Relaxed structures from a DFT study of gaseous MoO2(NH2)2; name: diamidodioxomolybdenum

They can include metastable forms and fragments. An ion may have rearranged or come apart. Learned potentials proposed many of the starting structures.

The neutral form of MoO2(NH2)2 (4 H, 1 Mo, 2 N and 2 O atoms, singlet), relaxed in ωB97X-D3(BJ):
9
pbc="F F F"
Mo 0.544 -0.302 -0.148
O 1.577 -0.951 1.004
O 1.069 -0.518 -1.726
N 0.406 1.6 0.176
H 0.283 2.284 -0.554
H 0.581 2.03 1.071
N -1.174 -1.174 0.033
H -1.795 -1.354 -0.74
H -1.491 -1.615 0.883

The cation of MoO2(NH2)2 (4 H, 1 Mo, 2 N and 2 O atoms, charge +1, doublet), relaxed in ωB97X-D3(BJ):
9
pbc="F F F"
Mo 0.629 -0.226 -0.325
O 1.934 -0.78 0.534
O 0.727 -0.587 -1.941
N 0.274 1.619 -0.006
H -0.094 2.255 -0.708
H 0.639 2.135 0.79
N -1.065 -1.271 0.419
H -1.891 -1.511 -0.135
H -1.151 -1.634 1.373

The anion of MoO2(NH2)2 (4 H, 1 Mo, 2 N and 2 O atoms, charge -1, doublet), relaxed in ωB97X-D3(BJ):
9
pbc="F F F"
Mo 0.758 -0.512 -0.117
O 1.107 -1.866 0.889
O 1.904 -0.162 -1.354
N 0.223 1.115 0.972
H -0.428 1.752 0.529
H 0.928 1.656 1.455
N -1.142 -0.497 -0.828
H -1.861 -0.211 -0.174
H -1.489 -1.276 -1.372
